Relaxed structures: P4/nmm SrTiN2(001) on F-43m ZnS(100)

2 cells of SrTiN2(001) on 2 of ZnS(100), with [1-10] along [001]; the film is strained by −2.1% and −2.1% in the plane and +1.9% along its normal. The learned potential PET-MAD placed the film on the substrate, for up to three pairs of terminations. DFT then relaxed up to 6 Å on each side of the interface, with the rest of the substrate held and the rest of the film rigid, and the same atoms of each slab alone.

The strained slab of P4/nmm SrTiN2(001) alone (24 N, 12 Sr and 12 Ti atoms), relaxed in r2SCAN+rVV10:
48
Lattice="3.7975 3.7975 0 -3.7975 3.7975 0 0 0 34.56" pbc="T T F"
Sr 1.889 1.897 6.785
Sr 1.889 5.694 6.786
N -0.01 3.795 6.944
N 3.787 3.795 6.944
Ti -0.01 3.795 8.769
Ti 3.788 3.795 8.769
N -0.01 1.896 9.457
N -1.909 3.795 9.457
N 1.889 3.795 9.457
N -0.01 5.694 9.457
Ti 1.889 1.896 10.145
Ti 1.889 5.694 10.146
N 1.888 1.897 11.977
N 1.888 5.694 11.977
Sr -0.01 3.795 12.119
Sr 3.788 3.795 12.119
Sr 1.889 1.896 14.613
Sr 1.889 5.694 14.613
N -0.01 3.795 14.755
N 3.788 3.795 14.755
Ti -0.01 3.795 16.594
Ti 3.788 3.795 16.594
N -0.01 1.896 17.287
N -1.908 3.795 17.282
N 1.889 3.795 17.282
N -0.01 5.694 17.287
Ti 1.889 1.896 17.976
Ti 1.889 5.694 17.976
N 1.888 1.897 19.815
N 1.888 5.694 19.815
Sr -0.01 3.795 19.957
Sr 3.788 3.795 19.957
Sr 1.889 1.896 22.451
Sr 1.889 5.694 22.451
N -0.01 3.795 22.593
N 3.788 3.795 22.593
Ti -0.008 3.798 24.43
Ti 3.789 3.798 24.43
N -0.01 1.899 25.108
N -1.909 3.798 25.106
N 1.889 3.798 25.106
N -0.01 5.697 25.108
Ti 1.892 1.899 25.793
Ti 1.892 5.697 25.793
N 1.895 1.897 27.619
N 1.895 5.695 27.619
Sr -0.001 0.002 27.829
Sr -0.001 3.8 27.829

The interface (24 N, 14 S, 12 Sr, 12 Ti and 14 Zn atoms), relaxed in r2SCAN+rVV10:
76
Lattice="3.7975 3.7975 0 -3.7975 3.7975 0 0 0 57.6" pbc="T T F"
S -0.004 1.899 7.296
Zn -0.004 0.452 8.905
Zn -0.002 3.349 8.904
S -1.901 3.801 10.167
S 1.893 3.801 10.169
Zn -1.876 5.699 11.522
Zn 1.87 5.699 11.523
S -0.003 1.899 12.849
S -0.003 5.697 12.878
Zn 0 0 14.204
Zn 0 3.797 14.204
S -1.899 3.798 15.547
S 1.899 3.797 15.547
Zn -1.899 1.899 16.89
Zn 1.899 1.899 16.89
S 0 1.899 18.232
S 0 5.696 18.232
Zn 0 0 19.575
Zn 0 3.797 19.575
S -1.9 3.795 20.939
S 1.898 3.796 20.908
Zn 1.897 1.922 22.267
Zn 1.897 5.668 22.267
S -0.002 1.897 23.632
S -0.002 5.692 23.632
Zn -3.425 3.795 24.907
Zn -0.381 3.794 24.908
S -1.904 3.795 26.494
Sr 1.845 1.873 29.084
Sr 1.845 5.719 29.084
N -0.011 3.796 29.39
N 3.701 3.796 29.388
Ti -0.043 3.796 31.203
Ti 3.731 3.796 31.202
N -0.056 1.897 31.909
N -1.954 3.796 31.879
N 1.844 3.796 31.938
N -0.056 5.695 31.91
Ti 1.843 1.894 32.578
Ti 1.843 5.698 32.578
N 1.843 1.897 34.414
N 1.843 5.695 34.414
Sr -0.055 3.796 34.556
Sr 3.742 3.796 34.556
Sr 1.844 1.897 37.05
Sr 1.844 5.695 37.05
N -0.056 3.796 37.192
N 3.742 3.796 37.192
Ti -0.055 3.796 39.031
Ti 3.743 3.796 39.031
N -0.056 1.897 39.724
N -1.954 3.795 39.719
N 1.844 3.795 39.719
N -0.056 5.694 39.724
Ti 1.843 1.897 40.413
Ti 1.843 5.694 40.413
N 1.843 1.897 42.253
N 1.843 5.695 42.253
Sr -0.055 3.796 42.394
Sr 3.742 3.796 42.394
Sr 1.844 1.897 44.888
Sr 1.844 5.695 44.888
N -0.056 3.796 45.03
N 3.742 3.796 45.03
Ti -0.054 3.798 46.867
Ti 3.744 3.798 46.867
N -0.055 1.9 47.545
N -1.955 3.799 47.543
N 1.843 3.799 47.543
N -0.055 5.697 47.545
Ti 1.846 1.9 48.23
Ti 1.846 5.698 48.23
N 1.849 1.898 50.056
N 1.849 5.696 50.056
Sr -0.047 3.8 50.266
Sr 3.751 3.8 50.266
